Relaxed structures: Pnma Ca3SiO(110) on I4/mmm Bi2O2Se(112)

1 cell of Ca3SiO(110) on 2 of Bi2O2Se(112), with [001] along [11-1]; the film is strained by +0.7% and −4.3% in the plane and +1.0% along its normal. The learned potential PET-MAD placed the film on the substrate, for up to three pairs of terminations. DFT then relaxed up to 6 Å on each side of the interface, with the rest of the substrate held and the rest of the film rigid, and the same atoms of each slab alone.

The interface (36 Bi, 54 Ca, 54 O, 18 Se and 18 Si atoms), relaxed in r2SCAN+rVV10:
180
Lattice="0 6.7008 0 -10.987 0 0 0 0 60.48" pbc="T T F"
Bi -8.242 0.804 6.75
Bi -2.749 0.804 6.75
Se -5.501 2.231 7.11
Se -0.007 2.231 7.11
O -9.552 5.794 7.088
O -6.933 5.794 7.087
O -4.059 5.794 7.088
O -1.439 5.794 7.087
Bi -8.243 4.15 7.722
Bi -2.75 4.15 7.722
Bi -5.495 6.309 8.673
Bi -0.002 6.309 8.673
Se -8.241 1.183 9.475
Se -2.748 1.183 9.475
O -9.591 4.517 9.492
O -6.894 4.517 9.49
O -4.098 4.517 9.492
O -1.4 4.517 9.49
Bi -5.492 2.854 10.176
Bi 0.001 2.854 10.176
Bi -8.24 5.119 11.272
Bi -2.747 5.119 11.272
Se -5.494 0.055 12.007
Se 0 0.055 12.007
O -9.614 3.405 12.007
O -6.867 3.405 12.007
O -4.12 3.405 12.007
O -1.373 3.405 12.007
Bi -8.24 1.692 12.743
Bi -2.747 1.692 12.743
Bi -5.494 3.993 13.777
Bi 0 3.993 13.777
O -9.614 2.279 14.513
O -6.867 2.279 14.513
O -4.12 2.279 14.513
O -1.373 2.279 14.513
Se -8.24 5.63 14.513
Se -2.747 5.63 14.513
Bi -5.494 0.566 15.248
Bi 0 0.566 15.248
Bi -8.24 2.867 16.282
Bi -2.747 2.867 16.282
O -9.614 1.153 17.018
O -6.867 1.153 17.018
O -4.12 1.153 17.018
O -1.373 1.153 17.018
Se -5.494 4.504 17.018
Se 0 4.504 17.018
Bi -8.24 6.141 17.754
Bi -2.747 6.141 17.754
Bi -5.494 1.741 18.788
Bi 0 1.741 18.788
O -9.614 0.027 19.523
O -6.867 0.027 19.523
O -4.12 0.027 19.523
O -1.373 0.027 19.523
Se -8.24 3.378 19.523
Se -2.747 3.378 19.523
Bi -5.494 5.015 20.259
Bi 0 5.015 20.259
Bi -8.24 0.615 21.293
Bi -2.747 0.615 21.293
Se -5.494 2.252 22.029
Se 0 2.252 22.029
O -9.614 5.602 22.029
O -6.867 5.602 22.029
O -4.12 5.602 22.029
O -1.373 5.602 22.029
Bi -2.726 3.874 22.709
Bi -8.299 3.883 22.782
Bi -5.491 6.22 23.693
Bi -0.014 6.249 23.804
Se -2.747 1.038 24.39
O -4.145 4.457 24.471
O -1.4 4.486 24.511
Se -8.25 1.066 24.559
O -9.618 4.454 24.594
O -6.848 4.477 24.622
Bi -5.554 2.797 25.274
Bi -0.014 2.818 25.345
Bi -2.795 5.038 26.171
Bi -8.253 4.924 26.39
O -4.208 3.405 26.92
O -1.421 3.463 26.936
O -6.996 3.137 27.065
O -9.717 3.364 27.181
Se -10.984 6.669 27.21
Bi -2.699 1.783 27.686
Bi -8.514 1.554 27.782
Se -6.176 6.315 28.68
Ca -5.574 3.4 28.853
Ca -0.15 4.174 28.921
Ca -3.134 6.058 29.826
Si -2.683 2.881 29.932
O -0.898 5.882 30.727
O -6.118 2.687 30.869
Ca -7.016 0.814 31.312
Ca -1.372 1.086 31.932
Si -9.769 2.768 31.991
Ca -9.937 5.865 31.955
Ca -4.393 2.406 32.202
Ca -6.98 4.178 32.167
Ca -1.661 4.398 32.199
Si -4.288 5.994 32.422
O -7.995 6.042 33.226
O -2.449 2.615 33.507
Ca -8.857 1.137 34.448
Ca -6.13 6.259 34.694
Ca -3.203 0.88 34.824
Ca -0.632 2.809 34.826
Ca -3.53 4.243 34.79
Si -0.557 5.982 34.789
Si -6.151 2.682 34.903
Ca -8.806 4.467 34.893
O -9.768 2.65 36.138
O -4.275 6.001 36.138
Ca -10.771 0.892 37.34
Ca -5.327 4.337 37.418
Ca -7.926 2.393 37.491
Si -2.438 2.66 37.487
Ca -2.437 5.745 37.499
Si -7.944 6.012 37.523
Ca -5.05 0.981 37.598
Ca -10.583 4.239 37.679
O -6.108 2.649 38.873
O -0.615 6 38.873
Ca -1.629 1.061 40.066
Ca -7.163 4.319 40.147
Ca -4.283 2.903 40.247
Si -4.271 5.988 40.222
Ca -9.774 6.253 40.24
Ca -6.887 0.964 40.327
Si -9.778 2.639 40.258
Ca -1.443 4.41 40.405
O -2.446 2.65 41.607
O -7.94 6.001 41.607
Ca -3.449 0.892 42.809
Ca -8.992 4.337 42.887
Ca -0.604 2.393 42.96
Si -6.102 2.66 42.955
Ca -6.101 5.745 42.968
Si -0.622 6.012 42.992
Ca -8.715 0.981 43.067
Ca -3.261 4.239 43.148
O -9.773 2.649 44.342
O -4.28 6 44.342
Ca -5.294 1.061 45.535
Ca -10.827 4.319 45.616
Si -2.456 2.639 45.727
Ca -7.948 2.903 45.716
Si -7.936 5.988 45.691
Ca -2.452 6.253 45.708
Ca -10.552 0.964 45.796
Ca -5.108 4.41 45.874
O -6.111 2.65 47.076
O -0.618 6.001 47.075
Ca -7.113 0.892 48.278
Si -9.756 2.683 48.325
Ca -4.267 2.399 48.423
Ca -1.731 4.417 48.4
Si -4.275 6.011 48.407
Ca -1.315 1.099 48.468
Ca -9.78 5.699 48.513
Ca -6.988 4.199 48.606
O -2.444 2.684 49.775
O -7.908 5.959 49.85
Ca -8.933 1.15 50.905
Ca -5.929 6.222 50.946
Si -6.181 2.508 50.969
Ca -2.997 0.825 51.124
Ca -0.637 3.104 51.194
Si -0.432 6.083 51.192
Ca -3.717 4.071 51.297
Ca -8.71 4.371 51.613
O -9.771 2.623 52.337
O -4.236 6.141 52.499
Ca -5.05 1.383 53.537
Ca -10.789 1.412 53.744
Si -2.458 2.545 53.672
Ca -2.431 5.585 53.754

The strained slab of Pnma Ca3SiO(110) alone (54 Ca, 18 O and 18 Si atoms), relaxed in r2SCAN+rVV10:
90
Lattice="0 6.7008 0 -10.987 0 0 0 0 38.4" pbc="T T F"
Ca -2.458 6.342 7.028
Si -2.456 2.721 7.104
Ca -5.108 3.848 7.062
Ca -10.84 3.875 7.238
O -0.656 5.811 8.301
O -6.121 2.649 8.479
Ca -7.168 0.903 9.221
Ca -1.209 1.163 9.489
Ca -4.269 2.18 9.611
Si -4.446 5.874 9.58
Ca -1.871 4.423 9.665
Si -9.72 2.761 9.796
Ca -6.944 4.107 9.922
Ca -9.953 5.752 9.856
O -2.453 2.581 11.024
O -7.971 6.014 10.956
Ca -8.883 1.082 12.197
Ca -3.571 4.175 12.341
Ca -6.096 6.267 12.291
Ca -3.169 0.87 12.419
Ca -0.622 2.862 12.374
Si -0.621 5.962 12.382
Si -6.124 2.595 12.473
Ca -8.752 4.414 12.583
O -9.776 2.621 13.729
O -4.283 5.971 13.729
Ca -10.779 0.863 14.931
Ca -5.335 4.308 15.009
Ca -7.934 2.364 15.082
Si -2.446 2.631 15.078
Ca -2.445 5.716 15.09
Si -7.952 5.983 15.114
Ca -5.058 0.952 15.189
Ca -10.591 4.21 15.27
O -6.116 2.62 16.464
O -0.623 5.971 16.464
Ca -1.637 1.032 17.657
Ca -7.171 4.29 17.738
Si -9.786 2.61 17.849
Ca -4.291 2.874 17.838
Si -4.279 5.959 17.813
Ca -9.782 6.224 17.83
Ca -6.895 0.935 17.918
Ca -1.451 4.381 17.996
O -2.454 2.621 19.198
O -7.948 5.971 19.198
Ca -3.457 0.863 20.4
Si -6.11 2.631 20.546
Ca -9 4.308 20.478
Ca -0.612 2.364 20.551
Ca -6.109 5.716 20.559
Si -0.63 5.983 20.582
Ca -8.723 0.952 20.658
Ca -3.269 4.21 20.739
O -9.781 2.62 21.933
O -4.288 5.971 21.933
Ca -5.302 1.032 23.126
Ca -10.835 4.29 23.207
Si -2.464 2.61 23.317
Ca -7.956 2.874 23.307
Si -7.944 5.959 23.282
Ca -2.46 6.224 23.299
Ca -10.56 0.935 23.387
Ca -5.116 4.381 23.465
O -6.119 2.621 24.666
O -0.626 5.971 24.666
Ca -7.121 0.863 25.869
Si -9.764 2.654 25.916
Ca -4.275 2.369 26.014
Ca -1.739 4.388 25.991
Si -4.283 5.982 25.998
Ca -1.323 1.07 26.059
Ca -9.789 5.67 26.104
Ca -6.996 4.17 26.197
O -2.452 2.655 27.366
O -7.916 5.929 27.441
Ca -8.941 1.121 28.496
Ca -5.937 6.193 28.537
Si -6.19 2.478 28.559
Ca -3.006 0.796 28.715
Ca -0.645 3.075 28.784
Si -0.44 6.054 28.783
Ca -3.725 4.042 28.888
Ca -8.718 4.342 29.203
O -9.779 2.594 29.928
O -4.244 6.112 30.09
Ca -5.058 1.354 31.128
Ca -10.797 1.383 31.335
Si -2.466 2.516 31.262
Ca -2.439 5.556 31.345

The interface (36 Bi, 54 Ca, 54 O, 18 Se and 18 Si atoms), relaxed in r2SCAN+rVV10:
180
Lattice="0 6.7008 0 -10.987 0 0 0 0 60.48" pbc="T T F"
Bi -8.242 0.804 6.689
Bi -2.749 0.804 6.689
Se -5.501 2.231 7.05
Se -0.007 2.231 7.05
O -9.552 5.794 7.027
O -6.933 5.794 7.026
O -4.059 5.794 7.027
O -1.439 5.794 7.026
Bi -8.243 4.15 7.661
Bi -2.75 4.15 7.661
Bi -5.495 6.309 8.613
Bi -0.002 6.309 8.613
Se -8.241 1.183 9.414
Se -2.748 1.183 9.414
O -9.591 4.517 9.432
O -6.894 4.517 9.43
O -4.098 4.517 9.432
O -1.4 4.517 9.43
Bi -5.492 2.854 10.116
Bi 0.001 2.854 10.116
Bi -8.24 5.119 11.211
Bi -2.747 5.119 11.211
Se -5.494 0.055 11.947
Se 0 0.055 11.947
O -9.614 3.405 11.947
O -6.867 3.405 11.947
O -4.12 3.405 11.947
O -1.373 3.405 11.947
Bi -8.24 1.692 12.682
Bi -2.747 1.692 12.682
Bi -5.494 3.993 13.716
Bi 0 3.993 13.716
O -9.614 2.279 14.452
O -6.867 2.279 14.452
O -4.12 2.279 14.452
O -1.373 2.279 14.452
Se -8.24 5.63 14.452
Se -2.747 5.63 14.452
Bi -5.494 0.566 15.188
Bi 0 0.566 15.188
Bi -8.24 2.867 16.222
Bi -2.747 2.867 16.222
O -9.614 1.153 16.957
O -6.867 1.153 16.957
O -4.12 1.153 16.957
O -1.373 1.153 16.957
Se -5.494 4.504 16.957
Se 0 4.504 16.957
Bi -8.24 6.141 17.693
Bi -2.747 6.141 17.693
Bi -5.494 1.741 18.727
Bi 0 1.741 18.727
O -9.614 0.027 19.463
O -6.867 0.027 19.463
O -4.12 0.027 19.463
O -1.373 0.027 19.463
Se -8.24 3.378 19.463
Se -2.747 3.378 19.463
Bi -5.494 5.015 20.199
Bi 0 5.015 20.199
Bi -8.24 0.615 21.232
Bi -2.747 0.615 21.232
Se -5.494 2.252 21.968
Se 0 2.252 21.968
O -9.614 5.602 21.968
O -6.867 5.602 21.968
O -4.12 5.602 21.968
O -1.373 5.602 21.968
Bi -8.227 3.847 22.709
Bi -2.733 3.89 22.724
Bi -10.979 6.233 23.664
Bi -5.526 6.224 23.676
Se -8.224 1.043 24.33
Se -2.699 1.029 24.423
O -9.601 4.443 24.545
O -6.841 4.439 24.485
O -4.12 4.478 24.487
O -1.346 4.466 24.46
Bi -5.486 2.744 25.251
Bi -10.964 2.81 25.253
Bi -2.824 5.112 26.198
Bi -8.191 4.894 26.251
O -6.857 3.261 26.942
O -4.086 3.34 26.877
O -1.264 3.464 26.916
O -9.531 3.236 27.073
Se -5.375 6.56 27.488
Bi -8.27 1.435 27.768
Bi -2.622 1.957 27.765
Se -10.755 6.67 27.778
Ca -5.597 3.757 28.72
Ca -10.921 3.873 28.769
Si -2.767 3.45 29.903
Ca -3.511 6.513 29.862
Ca -10.486 0.368 30.673
O -6.565 3.527 30.728
O -1.562 0.027 30.911
Ca -7.531 1.796 31.698
Ca -7.622 5.088 31.851
Si -10.286 3.399 31.955
Ca -4.825 3.495 32.045
Ca -2.041 1.696 32.222
Ca -1.834 5.072 32.3
Si -4.934 0.032 32.368
O -8.57 0.095 33.197
O -3.058 3.416 33.543
Ca -9.526 1.771 34.508
Ca -9.696 5.172 34.468
Ca -4.146 1.732 34.695
Ca -6.85 6.674 34.708
Si -6.823 3.455 34.764
Ca -4.014 5.108 34.84
Si -1.32 0.117 34.94
Ca -1.373 3.243 34.987
O -4.964 0.101 36.125
O -10.458 3.451 36.125
Ca -5.967 1.859 37.327
Ca -0.523 5.114 37.405
Si -8.621 0.09 37.474
Ca -3.123 0.357 37.478
Si -3.14 3.439 37.51
Ca -8.62 3.707 37.486
Ca -0.246 1.77 37.586
Ca -5.779 5.213 37.666
O -1.304 0.101 38.86
O -6.798 3.451 38.86
Ca -7.813 1.689 40.053
Ca -2.359 5.132 40.134
Si -4.974 0.111 40.245
Ca -4.97 3.199 40.227
Si -10.454 3.463 40.209
Ca -10.466 6.549 40.234
Ca -2.083 1.786 40.314
Ca -7.626 5.042 40.392
O -8.629 0.101 41.594
O -3.136 3.451 41.594
Ca -9.632 1.859 42.796
Si -1.298 0.09 42.943
Ca -6.787 0.357 42.947
Ca -4.188 5.114 42.874
Si -6.805 3.439 42.979
Ca -1.298 3.707 42.955
Ca -3.911 1.77 43.054
Ca -9.444 5.213 43.135
O -4.969 0.101 44.329
O -10.463 3.451 44.329
Ca -0.49 1.689 45.522
Ca -6.024 5.132 45.603
Si -8.639 0.111 45.714
Ca -8.635 3.199 45.695
Si -3.132 3.463 45.678
Ca -3.144 6.549 45.703
Ca -5.748 1.786 45.783
Ca -0.304 5.042 45.861
O -1.307 0.101 47.063
O -6.801 3.451 47.063
Si -4.975 0.093 48.348
Ca -2.309 1.859 48.265
Si -10.475 3.408 48.348
Ca -7.824 5.162 48.304
Ca -4.954 3.756 48.392
Ca -10.458 0.373 48.469
Ca -7.625 1.812 48.572
Ca -2.11 5.197 48.651
O -3.146 3.45 49.76
O -8.615 0.081 49.86
Ca -4.208 1.687 50.795
Ca -9.679 4.931 50.905
Si -6.827 3.47 50.951
Ca -1.389 3.042 51.242
Ca -6.727 6.513 51.176
Si -1.248 6.691 51.162
Ca -9.489 1.713 51.514
Ca -4.007 5.008 51.478
O -10.488 3.467 52.34
O -4.96 0.402 52.497
Ca -5.79 2.4 53.493
Ca -3.025 0.492 53.677
Si -3.128 3.463 53.801
Ca -0.472 4.583 53.842

The strained slab of Pnma Ca3SiO(110) alone (54 Ca, 18 O and 18 Si atoms), relaxed in r2SCAN+rVV10:
90
Lattice="0 6.7008 0 -10.987 0 0 0 0 38.4" pbc="T T F"
Ca -5.787 2.162 6.931
Si -3.137 3.252 7
Ca -3.241 6.244 7.083
Ca -0.482 4.32 7.295
O -1.315 6.292 8.3
O -6.766 3.224 8.459
Ca -2.241 1.677 9.297
Ca -7.74 4.964 9.327
Si -5.014 0.018 9.59
Ca -4.9 3.601 9.601
Ca -10.552 0.137 9.672
Si -10.416 3.233 9.806
Ca -7.578 1.757 9.878
Ca -2.134 5.012 9.963
O -8.629 6.591 10.921
O -3.117 3.226 11.046
Ca -4.121 1.454 12.143
Ca -9.596 4.86 12.231
Ca -6.77 6.324 12.318
Ca -1.282 2.951 12.375
Si -6.765 3.266 12.431
Si -1.277 6.588 12.414
Ca -9.402 1.508 12.503
Ca -3.962 4.756 12.614
O -10.434 3.225 13.728
O -4.94 6.576 13.728
Ca -5.942 1.633 14.93
Ca -0.499 4.889 15.008
Ca -3.098 0.132 15.081
Si -3.116 3.214 15.113
Ca -8.595 3.481 15.089
Si -8.596 6.565 15.077
Ca -0.222 1.544 15.188
Ca -5.755 4.987 15.27
O -6.774 3.226 16.463
O -1.28 6.577 16.463
Ca -7.788 1.464 17.656
Ca -2.334 4.907 17.737
Ca -4.946 2.973 17.83
Si -10.43 3.238 17.812
Ca -10.442 6.323 17.837
Si -4.95 6.587 17.848
Ca -2.059 1.561 17.917
Ca -7.602 4.816 17.995
O -3.112 3.225 19.197
O -8.605 6.576 19.197
Ca -9.607 1.633 20.399
Ca -4.163 4.889 20.477
Si -1.274 6.565 20.546
Ca -6.763 0.132 20.55
Si -6.781 3.214 20.582
Ca -1.273 3.481 20.558
Ca -3.887 1.544 20.657
Ca -9.42 4.987 20.738
O -10.439 3.226 21.932
O -4.945 6.577 21.932
Ca -0.466 1.464 23.125
Ca -5.999 4.907 23.206
Ca -8.61 2.973 23.298
Si -3.108 3.238 23.281
Ca -3.12 6.323 23.306
Si -8.615 6.587 23.317
Ca -5.723 1.561 23.386
Ca -0.28 4.816 23.464
O -6.776 3.225 24.666
O -1.282 6.576 24.666
Ca -2.285 1.633 25.868
Ca -7.8 4.936 25.907
Si -10.45 3.183 25.951
Ca -4.93 3.53 25.995
Si -4.951 6.568 25.951
Ca -10.434 0.147 26.072
Ca -7.601 1.586 26.175
Ca -2.085 4.971 26.254
O -3.122 3.224 27.363
O -8.59 6.556 27.463
Ca -4.184 1.461 28.398
Ca -9.655 4.705 28.508
Si -6.803 3.245 28.554
Ca -1.364 2.816 28.845
Ca -6.702 6.287 28.779
Si -1.224 6.466 28.765
Ca -9.464 1.488 29.117
Ca -3.983 4.782 29.081
O -10.464 3.242 29.943
O -4.935 0.177 30.1
Ca -5.766 2.175 31.096
Ca -3.001 0.267 31.28
Si -3.104 3.238 31.404
Ca -0.447 4.357 31.445

The interface (36 Bi, 54 Ca, 54 O, 18 Se and 18 Si atoms), relaxed in r2SCAN+rVV10:
180
Lattice="0 6.7008 0 -10.987 0 0 0 0 60.48" pbc="T T F"
Bi -8.242 0.804 6.739
Bi -2.749 0.804 6.739
Se -5.501 2.231 7.1
Se -0.007 2.231 7.1
O -9.552 5.794 7.077
O -6.933 5.794 7.076
O -4.059 5.794 7.077
O -1.439 5.794 7.076
Bi -8.243 4.15 7.711
Bi -2.75 4.15 7.711
Bi -5.495 6.309 8.662
Bi -0.002 6.309 8.662
Se -8.241 1.183 9.464
Se -2.748 1.183 9.464
O -9.591 4.517 9.481
O -6.894 4.517 9.479
O -4.098 4.517 9.481
O -1.4 4.517 9.479
Bi -5.492 2.854 10.165
Bi 0.001 2.854 10.165
Bi -8.24 5.119 11.261
Bi -2.747 5.119 11.261
Se -5.494 0.055 11.996
Se 0 0.055 11.996
O -9.614 3.405 11.996
O -6.867 3.405 11.996
O -4.12 3.405 11.996
O -1.373 3.405 11.996
Bi -8.24 1.692 12.732
Bi -2.747 1.692 12.732
Bi -5.494 3.993 13.766
Bi 0 3.993 13.766
O -9.614 2.279 14.502
O -6.867 2.279 14.502
O -4.12 2.279 14.502
O -1.373 2.279 14.502
Se -8.24 5.63 14.502
Se -2.747 5.63 14.502
Bi -5.494 0.566 15.237
Bi 0 0.566 15.237
Bi -8.24 2.867 16.271
Bi -2.747 2.867 16.271
O -9.614 1.153 17.007
O -6.867 1.153 17.007
O -4.12 1.153 17.007
O -1.373 1.153 17.007
Se -5.494 4.504 17.007
Se 0 4.504 17.007
Bi -8.24 6.141 17.743
Bi -2.747 6.141 17.743
Bi -5.494 1.741 18.777
Bi 0 1.741 18.777
O -9.614 0.027 19.512
O -6.867 0.027 19.512
O -4.12 0.027 19.512
O -1.373 0.027 19.512
Se -8.24 3.378 19.512
Se -2.747 3.378 19.512
Bi -5.494 5.015 20.248
Bi 0 5.015 20.248
Bi -8.24 0.615 21.282
Bi -2.747 0.615 21.282
Se -5.494 2.252 22.018
Se 0 2.252 22.018
O -9.614 5.602 22.018
O -6.867 5.602 22.018
O -4.12 5.602 22.018
O -1.373 5.602 22.018
Bi -2.746 3.882 22.749
Bi -8.259 3.84 22.843
Bi -5.537 6.314 23.649
Bi -10.957 6.28 23.707
Se -8.219 1.117 24.437
Se -2.719 1.081 24.395
O -4.11 4.511 24.526
O -1.371 4.506 24.491
O -9.615 4.466 24.58
O -6.848 4.511 24.574
Bi -10.984 2.841 25.36
Bi -5.557 2.927 25.41
Bi -2.726 5.142 26.127
Bi -8.279 4.936 26.412
O -1.379 3.552 26.958
O -9.667 3.36 27.126
O -6.861 3.423 27.088
O -4.17 3.644 27.057
Se -0.029 0.062 27.342
Bi -2.754 1.932 27.719
Bi -8.788 1.413 28.187
Ca -5.623 3.659 28.967
Ca -10.845 4.129 28.952
Se -7.987 5.541 29.643
Ca -2.656 6.089 29.813
Si -2.482 2.874 30.009
O -6.114 2.634 30.85
O -0.774 5.897 30.883
Ca -7.073 0.858 31.612
Ca -9.785 5.891 31.887
Ca -4.346 2.401 32.147
Ca -7.003 4.188 32.12
Ca -1.336 1.028 32.179
Si -9.777 2.684 32.27
Ca -1.531 4.358 32.309
Si -4.273 5.961 32.332
O -7.981 5.988 33.382
O -2.465 2.594 33.583
Ca -8.929 0.993 34.648
Ca -3.53 4.266 34.779
Ca -6.139 6.183 34.753
Ca -3.302 0.905 34.919
Si -6.152 2.607 34.916
Ca -8.822 4.354 34.875
Si -0.62 5.943 34.944
Ca -0.677 2.76 34.958
O -9.794 2.603 36.216
O -4.3 5.953 36.216
Ca -5.303 4.195 37.419
Ca -10.846 0.939 37.496
Ca -7.956 2.347 37.577
Si -2.477 2.614 37.601
Ca -2.459 5.696 37.57
Si -7.957 5.963 37.565
Ca -10.569 4.284 37.677
Ca -5.115 0.841 37.758
O -6.134 2.602 38.951
O -0.64 5.952 38.951
Ca -7.149 4.364 40.145
Ca -1.695 0.921 40.226
Si -9.79 2.59 40.301
Ca -4.306 2.855 40.318
Si -4.31 5.942 40.336
Ca -9.803 6.206 40.326
Ca -1.419 4.267 40.405
Ca -6.962 1.012 40.484
O -2.472 2.603 41.685
O -7.965 5.953 41.685
Ca -8.968 4.195 42.887
Ca -3.524 0.939 42.965
Ca -0.634 2.347 43.046
Ca -6.123 5.696 43.038
Si -0.634 5.963 43.034
Si -6.141 2.614 43.07
Ca -3.247 4.284 43.145
Ca -8.78 0.841 43.227
O -9.799 2.602 44.42
O -4.305 5.952 44.42
Ca -10.813 4.364 45.613
Ca -5.36 0.921 45.694
Si -2.468 2.59 45.769
Ca -7.971 2.855 45.787
Si -7.975 5.942 45.805
Ca -2.48 6.206 45.794
Ca -5.084 4.267 45.874
Ca -10.627 1.012 45.952
O -6.137 2.603 47.154
O -0.643 5.953 47.154
Ca -7.168 0.85 48.344
Si -9.794 2.628 48.423
Ca -1.645 4.195 48.356
Ca -4.287 2.339 48.505
Si -4.258 5.929 48.47
Ca -1.366 0.912 48.639
Ca -9.791 5.64 48.587
Ca -6.981 4.173 48.655
O -2.448 2.605 49.844
O -7.923 5.914 49.92
Ca -8.946 1.098 50.995
Si -6.185 2.474 51.029
Ca -5.939 6.181 51.009
Ca -3.016 0.8 51.249
Ca -0.647 3.064 51.272
Ca -3.699 4.059 51.302
Si -0.445 6.038 51.299
Ca -8.719 4.317 51.677
O -9.784 2.576 52.419
O -4.265 6.105 52.576
Ca -5.085 1.368 53.604
Si -2.486 2.513 53.742
Ca -10.819 1.364 53.82
Ca -2.489 5.524 53.849

The strained slab of Pnma Ca3SiO(110) alone (54 Ca, 18 O and 18 Si atoms), relaxed in r2SCAN+rVV10:
90
Lattice="0 6.7008 0 -10.987 0 0 0 0 38.4" pbc="T T F"
Ca -2.44 6.347 7.014
Si -2.45 2.708 7.101
Ca -5.098 3.843 7.056
Ca -10.83 3.854 7.242
O -0.653 5.802 8.297
O -6.124 2.65 8.471
Ca -7.184 0.922 9.252
Ca -1.23 1.143 9.518
Ca -4.277 2.169 9.607
Ca -1.873 4.406 9.635
Si -4.448 5.872 9.567
Si -9.732 2.754 9.811
Ca -6.942 4.121 9.9
Ca -9.962 5.751 9.857
O -2.464 2.592 11.025
O -7.979 6.011 10.955
Ca -8.919 1.044 12.238
Ca -3.567 4.236 12.281
Ca -6.109 6.28 12.298
Si -6.125 2.592 12.446
Ca -0.63 2.871 12.368
Si -0.639 5.979 12.394
Ca -3.203 0.932 12.475
Ca -8.733 4.378 12.546
O -9.788 2.629 13.729
O -4.295 5.979 13.729
Ca -5.297 4.221 14.931
Ca -10.84 0.965 15.009
Ca -7.95 2.373 15.09
Si -2.471 2.64 15.114
Ca -2.453 5.722 15.082
Si -7.951 5.989 15.077
Ca -10.563 4.31 15.189
Ca -5.11 0.867 15.27
O -6.128 2.628 16.464
O -0.634 5.978 16.464
Ca -1.689 0.947 17.738
Ca -7.143 4.39 17.657
Si -9.784 2.616 17.813
Ca -4.3 2.881 17.83
Si -4.304 5.968 17.849
Ca -9.797 6.232 17.838
Ca -1.413 4.293 17.918
Ca -6.956 1.038 17.996
O -2.466 2.629 19.198
O -7.959 5.979 19.198
Ca -8.962 4.221 20.4
Ca -3.518 0.965 20.478
Si -0.629 5.989 20.546
Ca -0.628 2.373 20.559
Si -6.135 2.64 20.582
Ca -6.117 5.722 20.551
Ca -8.774 0.867 20.739
Ca -3.241 4.31 20.658
O -9.793 2.628 21.933
O -4.299 5.978 21.933
Ca -10.807 4.39 23.126
Ca -5.354 0.947 23.207
Si -2.462 2.616 23.282
Ca -7.965 2.881 23.299
Si -7.969 5.968 23.317
Ca -2.474 6.232 23.307
Ca -5.078 4.293 23.387
Ca -10.621 1.038 23.465
O -6.131 2.629 24.666
O -0.637 5.979 24.666
Ca -7.162 0.876 25.857
Si -9.788 2.654 25.936
Ca -1.64 4.221 25.869
Ca -4.281 2.365 26.018
Si -4.252 5.955 25.982
Ca -9.785 5.666 26.099
Ca -1.36 0.938 26.151
Ca -6.975 4.199 26.168
O -2.442 2.631 27.356
O -7.917 5.94 27.432
Ca -8.941 1.124 28.508
Si -6.179 2.5 28.542
Ca -5.933 6.207 28.521
Ca -3.01 0.826 28.761
Ca -0.641 3.09 28.784
Ca -3.693 4.085 28.815
Si -0.439 6.064 28.812
Ca -8.713 4.343 29.19
O -9.778 2.602 29.931
O -4.259 6.131 30.088
Ca -5.079 1.394 31.117
Ca -10.813 1.389 31.332
Si -2.481 2.539 31.255
Ca -2.483 5.55 31.361
